Relaxed point defects in KZnP (P63/mmc)

Each is one defect in a periodic cell, named by the atoms that it adds and removes. Nearby atoms may have rearranged, and its site needn't be the most stable one. Unless it was free, the lattice is the bulk crystal's, which may come from another functional.

P in place of one Zn atom (K36P37Zn35, charge +1), relaxed in r2SCAN:
108
Lattice="-4.0609 14.0674 0 10.1523 -3.5169 10.1476 10.1523 -3.5169 -10.1476" pbc="T T T"
P 10.152 -1.175 -7.654
Zn 8.121 -2.35 -7.646
Zn 10.15 1.171 -7.643
P 8.119 2.339 -7.63
Zn 8.119 4.684 -7.633
P 6.091 5.856 -7.614
Zn 6.087 8.202 -7.628
P 8.12 9.373 -7.628
K 10.156 -3.487 -5.138
K 14.217 -3.526 -5.13
K 8.159 -0.023 -5.136
K 12.147 -0.019 -5.13
K 6.097 3.499 -5.1
K 10.153 3.526 -5.137
K 4.071 7.03 -5.098
K 8.116 7.026 -5.109
K 2.028 10.54 -5.134
P 8.232 -2.295 -2.68
P 12.078 -2.292 -2.676
P 10.156 1.046 -2.679
Zn 16.231 -4.687 -2.542
P 16.186 -2.343 -2.544
Zn 6.13 -1.142 -2.538
Zn 14.175 -1.13 -2.541
P 2.039 1.17 -2.538
P 6.095 1.169 -2.515
P 14.218 1.183 -2.514
Zn 4.059 2.343 -2.533
Zn 8.111 2.289 -2.539
Zn 12.198 2.304 -2.538
P 8.151 4.637 -2.544
P 4.067 4.683 -2.54
P 12.156 4.659 -2.543
Zn 6.109 5.814 -2.535
Zn 14.217 5.841 -2.54
Zn 2.044 5.871 -2.54
Zn 10.14 5.869 -2.544
P 2.067 8.242 -2.547
P 6.107 8.174 -2.514
P 10.123 8.234 -2.547
Zn 0.023 9.381 -2.544
Zn 4.12 9.366 -2.54
Zn 8.078 9.375 -2.54
P 0.056 11.719 -2.546
P 10.155 -1.186 -2.06
K 14.207 -3.518 0.024
K 18.266 -3.517 -0.003
K 4.066 -0.001 0.012
K 16.243 0.002 0.014
K 2.03 3.518 -0.003
K 6.089 3.507 0.024
K 10.153 3.51 0.029
K 14.222 3.514 0.017
K 0.005 7.034 -0.001
K 4.066 7.021 0.019
K 8.119 7.018 0.024
K 12.177 7.029 0.006
K 2.04 10.549 0.022
K -2.02 10.551 0.004
K 10.152 -3.511 0.084
K 8.139 -0.01 0.084
K 12.17 -0.009 0.084
P 16.242 -4.695 2.519
Zn 16.24 -2.351 2.523
P 6.092 -1.179 2.537
P 14.212 -1.176 2.541
Zn 2.03 1.168 2.505
Zn 6.084 1.168 2.542
Zn 14.212 1.169 2.545
P 4.059 2.342 2.53
P 8.119 2.338 2.546
P 12.181 2.341 2.544
Zn 4.052 4.685 2.532
Zn 8.113 4.682 2.541
Zn 12.177 4.685 2.529
P 2.029 5.859 2.522
P 6.086 5.855 2.539
P 10.146 5.856 2.524
P 14.21 5.855 2.519
Zn 2.028 8.203 2.523
Zn 6.086 8.198 2.544
Zn 10.146 8.202 2.528
P -0.001 9.375 2.519
P 4.059 9.374 2.541
P 8.119 9.373 2.539
Zn -0.004 11.718 2.524
Zn 8.123 -2.349 2.571
Zn 12.181 -2.348 2.572
P 10.152 -1.175 2.607
Zn 10.151 1.169 2.574
K 14.227 -3.519 5.057
K 8.111 0 5.077
K 12.186 0.001 5.078
K 6.087 3.52 5.058
K 10.152 3.518 5.066
K 4.062 7.026 5.053
K 8.131 7.032 5.058
K 2.026 10.543 5.056
K 6.095 10.54 5.081
P 8.099 -2.349 7.61
Zn 10.154 -1.177 7.608
P 10.137 1.181 7.609
Zn 8.096 2.354 7.611
P 8.137 4.699 7.608
Zn 6.113 5.864 7.613
P 6.11 8.197 7.607
Zn 8.153 9.379 7.609
K 6.095 10.544 10.14

One interstitial Zn atom (K36P36Zn37, charge +2), relaxed in r2SCAN:
109
Lattice="-4.0609 14.0674 0 10.1523 -3.5169 10.1476 10.1523 -3.5169 -10.1476" pbc="T T T"
Zn 7.975 -2.267 -7.61
P 10.151 -1.165 -7.611
Zn 10.159 1.286 -7.613
P 8.107 2.326 -7.615
Zn 8.146 4.663 -7.615
P 6.094 5.777 -7.614
Zn 6.09 8.034 -7.609
P 8.121 9.374 -7.606
Zn 6.087 10.548 -7.635
K 14.235 -3.516 -5.029
K 8.115 0.018 -5.031
K 12.195 0.02 -5.029
K 6.089 3.507 -5.049
K 10.16 3.53 -5.039
K 4.049 7.013 -5.031
K 8.132 7.015 -5.027
K 2.004 10.547 -5.033
K 10.153 -3.516 -4.692
P 2.041 1.178 -2.589
Zn 4.075 2.348 -2.554
Zn 14.201 5.85 -2.591
Zn 16.247 -4.684 -2.548
P 8.117 -2.34 -2.494
P 12.194 -2.338 -2.492
P 16.252 -2.344 -2.539
Zn 6.096 -1.166 -2.533
Zn 10.154 -1.152 -2.488
Zn 14.228 -1.168 -2.527
P 6.099 1.174 -2.538
P 10.156 1.181 -2.539
P 14.218 1.173 -2.542
Zn 12.193 2.343 -2.538
Zn 8.128 2.351 -2.536
P 4.066 4.689 -2.54
P 8.128 4.692 -2.541
P 12.18 4.685 -2.54
Zn 2.041 5.86 -2.541
Zn 6.098 5.854 -2.525
Zn 10.156 5.861 -2.536
P 2.027 8.201 -2.541
P 6.092 8.196 -2.493
P 10.159 8.204 -2.538
Zn 0.002 9.378 -2.547
Zn 4.049 9.367 -2.489
Zn 8.136 9.369 -2.486
P 0.007 11.721 -2.545
K -2.022 10.534 -0.053
K 14.203 -3.512 -0.01
K 18.267 -3.499 -0.049
K 4.079 0.001 -0.047
K 8.123 0.004 -0.006
K 12.178 -0.002 -0.005
K 16.24 -0.01 -0.03
K 2.043 3.533 -0.048
K 6.103 3.521 -0.021
K 10.134 3.504 -0.029
K 14.203 3.497 -0.046
K 0.007 7.046 -0.042
K 4.064 7.031 -0.007
K 8.113 7.026 -0.003
K 12.158 7.031 -0.046
K 2.038 10.545 -0.024
K 6.084 10.549 0.013
P 16.177 -4.655 2.533
Zn 8.111 -2.355 2.534
Zn 12.158 -2.353 2.534
Zn 16.216 -2.319 2.534
P 6.088 -1.16 2.535
P 10.137 -1.171 2.533
P 14.19 -1.18 2.535
Zn 14.191 1.144 2.536
Zn 6.119 1.17 2.536
Zn 10.139 1.165 2.536
Zn 2.171 1.256 2.542
P 8.128 2.341 2.534
P 12.189 2.33 2.534
P 4.122 2.385 2.536
Zn 12.069 4.629 2.536
Zn 4.082 4.723 2.534
Zn 8.106 4.674 2.534
P 2.046 5.861 2.534
P 6.101 5.871 2.534
P 10.134 5.872 2.532
P 14.203 5.85 2.537
Zn 2.027 8.212 2.532
Zn 6.075 8.208 2.534
Zn 10.111 8.204 2.535
P -0.013 9.367 2.532
P 4.045 9.374 2.533
P 8.105 9.375 2.534
Zn 0.087 11.668 2.535
K 14.201 -3.512 5.077
K 8.124 0.005 5.073
K 12.177 -0.003 5.073
K 6.105 3.522 5.088
K 10.133 3.504 5.096
K 4.063 7.033 5.073
K 8.112 7.025 5.069
K 2.039 10.543 5.089
K 6.085 10.549 5.054
P 8.116 -2.34 7.556
Zn 10.153 -1.15 7.555
P 10.155 1.182 7.606
Zn 8.128 2.351 7.605
P 8.127 4.693 7.609
Zn 6.097 5.854 7.589
P 6.092 8.195 7.558
Zn 8.137 9.368 7.552
K 10.151 -3.516 9.743

One P vacancy (K36P35Zn36, charge +2, atomic moments summing to 0.3 μB), relaxed in r2SCAN:
107
Lattice="-4.0609 14.0674 0 10.1523 -3.5169 10.1476 10.1523 -3.5169 -10.1476" pbc="T T T"
Zn 7.746 -2.573 -7.611
Zn 10.154 1.568 -7.61
P 8.058 2.363 -7.612
Zn 8.131 4.726 -7.611
P 6.08 5.824 -7.61
Zn 6.091 8.132 -7.611
P 8.105 9.304 -7.612
K 8.086 0.01 -5.079
K 12.222 0.013 -5.07
K 6.09 10.505 -5.072
K 14.279 -3.556 -4.994
K 6.071 3.526 -5.039
K 10.155 3.58 -5.003
K 4.046 7.006 -5.039
K 8.129 7.022 -5.033
K 1.96 10.505 -5.008
P 8.124 -2.347 -2.596
P 12.184 -2.346 -2.583
Zn 6.096 -1.177 -2.578
Zn 10.157 -1.174 -2.59
P 6.094 1.168 -2.562
P 10.155 1.169 -2.589
P 14.215 1.17 -2.553
Zn 8.126 2.339 -2.562
Zn 12.189 2.342 -2.557
Zn 4.066 9.376 -2.562
Zn 16.248 -4.694 -2.496
P 16.247 -2.349 -2.511
Zn 14.219 -1.174 -2.547
P 2.031 1.171 -2.489
Zn 4.066 2.343 -2.527
P 4.063 4.686 -2.524
P 8.12 4.685 -2.534
P 12.184 4.686 -2.538
Zn 2.037 5.859 -2.519
Zn 6.094 5.86 -2.535
Zn 10.147 5.858 -2.531
Zn 14.218 5.859 -2.511
P 2.031 8.204 -2.537
P 6.093 8.203 -2.549
P 10.15 8.202 -2.53
Zn -0.006 9.374 -2.544
Zn 8.122 9.376 -2.55
P -0.003 11.718 -2.546
K 4.127 -0.041 -0.08
K 12.113 6.986 -0.066
K 0.003 7.097 -0.071
K 10.14 -3.513 -0.029
K 14.18 -3.519 -0.028
K 18.236 -3.506 0.005
K 8.13 -0.013 -0.038
K 12.164 -0.008 -0.028
K 16.221 0.008 -0.034
K 2.068 3.53 -0.002
K 6.108 3.507 -0.034
K 10.139 3.498 -0.026
K 14.196 3.488 -0.035
K 4.069 7.049 -0.034
K 8.105 7.029 -0.018
K 16.243 6.989 -0.001
K -2.026 10.536 -0.041
K 2.042 10.557 -0.041
P 16.185 -4.651 2.539
Zn 12.158 -2.355 2.536
Zn 8.115 -2.349 2.537
Zn 16.189 -2.317 2.537
P 6.091 -1.18 2.538
P 10.139 -1.181 2.536
P 14.186 -1.173 2.537
Zn 2.386 0.963 2.537
Zn 6.137 1.141 2.537
Zn 10.135 1.155 2.537
Zn 14.186 1.163 2.537
P 8.121 2.342 2.537
P 12.168 2.33 2.536
P 4.117 2.38 2.537
Zn 4.104 4.712 2.537
Zn 8.108 4.676 2.537
Zn 12.133 4.654 2.537
P 10.139 5.846 2.536
P 14.224 5.775 2.535
P 2.09 5.886 2.538
P 6.097 5.866 2.537
Zn 6.08 8.206 2.537
Zn 10.106 8.171 2.537
Zn 2.037 8.256 2.537
P 0.001 9.379 2.536
P 4.063 9.38 2.54
P 8.111 9.374 2.536
Zn 0.04 11.707 2.537
K 10.141 -3.513 5.104
K 14.179 -3.517 5.102
K 8.13 -0.014 5.114
K 12.162 -0.009 5.101
K 6.108 3.508 5.108
K 10.138 3.496 5.099
K 8.104 7.029 5.092
K 4.07 7.051 5.106
K 2.042 10.556 5.114
Zn 8.126 2.339 7.636
P 8.119 4.684 7.608
Zn 6.094 5.86 7.608
P 6.092 8.203 7.627
Zn 8.122 9.375 7.625
P 8.124 -2.347 7.669
Zn 10.157 -1.175 7.666
P 10.156 1.168 7.662

One K vacancy (K35P36Zn36, charge -1), relaxed in r2SCAN:
107
Lattice="-4.0609 14.0674 0 10.1523 -3.5169 10.1476 10.1523 -3.5169 -10.1476" pbc="T T T"
Zn 8.168 -2.37 -7.6
Zn 10.147 1.17 -7.58
P 8.118 2.344 -7.616
Zn 8.106 4.694 -7.627
P 6.089 5.882 -7.623
Zn 6.092 8.258 -7.593
P 10.151 -1.156 -7.499
P 4.048 9.37 -7.498
P 8.135 9.372 -7.502
K 14.213 -3.508 -5.067
K 8.108 -0.008 -5.066
K 12.188 -0.005 -5.065
K 6.093 3.516 -5.086
K 10.154 3.521 -5.072
K 4.067 7.031 -5.063
K 8.116 7.031 -5.066
K 2.027 10.562 -5.061
K 10.151 -3.516 -5.044
Zn 16.25 -4.69 -2.566
Zn 4.06 2.344 -2.573
P 8.118 -2.338 -2.514
P 12.19 -2.34 -2.516
P 16.252 -2.343 -2.531
Zn 6.076 -1.17 -2.51
Zn 10.157 -1.168 -2.522
Zn 14.226 -1.168 -2.525
P 6.095 1.176 -2.53
P 10.159 1.178 -2.528
P 14.214 1.176 -2.532
Zn 8.13 2.348 -2.53
Zn 12.195 2.359 -2.528
P 4.062 4.692 -2.532
P 8.129 4.695 -2.534
P 12.205 4.701 -2.525
Zn 2.024 5.853 -2.515
Zn 6.096 5.863 -2.526
Zn 10.174 5.861 -2.528
Zn 14.261 5.887 -2.546
P 2.027 8.206 -2.522
P 6.095 8.21 -2.514
P 10.157 8.204 -2.526
Zn -0.004 9.391 -2.51
Zn 4.058 9.38 -2.517
Zn 8.132 9.38 -2.523
P -0.019 11.735 -2.517
K 18.346 -3.634 -0.001
K 10.152 -3.517 0
K 14.24 -3.523 -0.007
K 3.92 0.002 0
K 8.101 0.003 0.001
K 12.198 0.019 -0.001
K 16.257 0.008 -0.007
K 1.957 3.397 -0.001
K 6.071 3.505 -0.005
K 10.172 3.529 0.005
K 14.287 3.638 0.001
K -0.014 7.026 0.007
K 4.046 7.015 0.001
K 8.142 7.031 -0.001
K 12.324 7.033 0.001
K 2.003 10.557 0.007
K -2.102 10.669 0.002
P 16.262 -4.701 2.517
Zn 16.247 -2.357 2.51
Zn 8.111 -2.346 2.523
Zn 12.185 -2.346 2.517
P 6.087 -1.17 2.526
P 10.148 -1.175 2.514
P 14.217 -1.172 2.522
Zn 1.983 1.148 2.547
Zn 6.069 1.173 2.528
Zn 10.147 1.171 2.526
Zn 14.219 1.181 2.516
P 4.038 2.334 2.525
P 8.114 2.339 2.534
P 12.181 2.342 2.532
Zn 4.048 4.675 2.528
Zn 8.113 4.686 2.53
P 2.029 5.858 2.532
P 6.084 5.856 2.528
P 10.149 5.858 2.53
Zn 2.017 8.202 2.525
Zn 6.086 8.202 2.523
Zn 10.167 8.204 2.509
P -0.009 9.377 2.531
P 4.053 9.374 2.516
P 8.125 9.372 2.513
Zn 12.184 4.69 2.572
Zn -0.007 11.724 2.566
K 10.153 -3.517 5.044
K 14.217 -3.527 5.06
K 8.127 0.003 5.066
K 12.176 0.003 5.063
K 6.09 3.513 5.072
K 10.15 3.518 5.085
K 4.055 7.039 5.065
K 8.135 7.042 5.065
K 2.031 10.542 5.068
P 8.108 -2.338 7.503
P 12.196 -2.336 7.497
P 6.092 8.189 7.499
Zn 10.151 -1.224 7.593
P 10.154 1.151 7.623
Zn 8.137 2.34 7.628
P 8.125 4.69 7.615
Zn 6.096 5.864 7.58
Zn 8.075 9.404 7.601

One Zn vacancy (K36P36Zn35, charge -2), relaxed in r2SCAN:
107
Lattice="-4.0609 14.0674 0 10.1523 -3.5169 10.1476 10.1523 -3.5169 -10.1476" pbc="T T T"
Zn 8.131 -2.344 -7.571
P 10.161 -1.175 -7.605
Zn 10.159 1.166 -7.57
P 8.133 2.343 -7.597
Zn 8.122 4.689 -7.595
P 6.092 5.862 -7.606
Zn 6.097 8.215 -7.58
P 8.13 9.38 -7.601
K 4.076 7.06 -5.051
K 14.235 -3.516 -5.049
K 6.125 3.512 -5.043
K 10.163 3.533 -5.038
K 8.13 7.073 -5.04
K 2.029 10.547 -5.044
K 10.161 -3.357 -4.862
K 8.266 -0.073 -4.856
K 12.057 -0.08 -4.856
Zn 16.282 -4.687 -2.537
P 8.063 -2.367 -2.537
P 12.255 -2.378 -2.537
P 16.325 -2.348 -2.537
Zn 6.073 -1.239 -2.538
Zn 14.247 -1.25 -2.537
P 2.05 1.176 -2.538
P 6.114 1.163 -2.537
P 14.22 1.151 -2.538
P 10.165 1.26 -2.537
Zn 4.103 2.339 -2.538
Zn 8.178 2.409 -2.536
Zn 12.167 2.385 -2.538
P 4.085 4.692 -2.538
P 12.228 4.723 -2.538
P 8.112 4.756 -2.536
Zn 2.051 5.84 -2.538
Zn 6.099 5.927 -2.537
Zn 10.188 5.854 -2.537
Zn 14.228 5.885 -2.537
P 2.003 8.159 -2.537
P 10.214 8.177 -2.538
P 6.088 8.252 -2.536
Zn -0.001 9.372 -2.537
Zn 3.994 9.411 -2.537
Zn 8.203 9.4 -2.537
P -0.062 11.718 -2.537
K 10.16 -3.356 -0.214
K 8.266 -0.072 -0.219
K 12.058 -0.081 -0.218
K 14.236 -3.517 -0.025
K 18.294 -3.519 0.009
K 0.014 0.002 0.011
K 4.097 -0.008 -0.021
K 16.221 -0.019 -0.015
K 2.053 3.515 0.007
K 6.123 3.513 -0.031
K 10.165 3.533 -0.036
K 14.203 3.495 -0.019
K 0.006 7.026 0.002
K 12.205 7.039 -0.006
K 4.075 7.06 -0.024
K 8.129 7.074 -0.034
K -2.038 10.546 -0.003
K 2.028 10.549 -0.031
Zn 8.131 -2.343 2.497
Zn 12.189 -2.343 2.503
P 6.103 -1.174 2.522
P 10.161 -1.174 2.53
P 14.224 -1.179 2.539
Zn 6.109 1.166 2.502
Zn 10.158 1.166 2.496
Zn 14.208 1.162 2.519
P 4.072 2.339 2.536
P 8.132 2.344 2.522
P 12.187 2.342 2.527
Zn 8.122 4.689 2.52
Zn 12.19 4.688 2.534
P 2.034 5.859 2.548
P 6.091 5.862 2.534
P 10.157 5.862 2.533
P 14.222 5.863 2.547
Zn 2.037 8.205 2.539
Zn 6.096 8.215 2.505
Zn 10.162 8.21 2.538
P 0.005 9.379 2.539
P 4.069 9.381 2.525
P 8.13 9.38 2.529
Zn 0.009 11.726 2.536
P 16.257 -4.691 2.554
Zn 16.261 -2.351 2.572
Zn 2.037 1.174 2.57
Zn 4.056 4.68 2.556
K 10.166 -3.516 5.063
K 14.248 -3.525 5.095
K 8.142 -0.002 5.065
K 12.203 -0.004 5.068
K 6.07 3.497 5.089
K 10.156 3.508 5.07
K 4.051 7.014 5.093
K 8.115 7.029 5.077
K 2.052 10.555 5.08
P 8.166 -2.336 7.611
Zn 10.181 -1.17 7.611
P 10.189 1.159 7.611
Zn 8.17 2.337 7.611
P 8.121 4.681 7.611
Zn 6.077 5.845 7.611
P 6.08 8.205 7.611
Zn 8.095 9.378 7.61
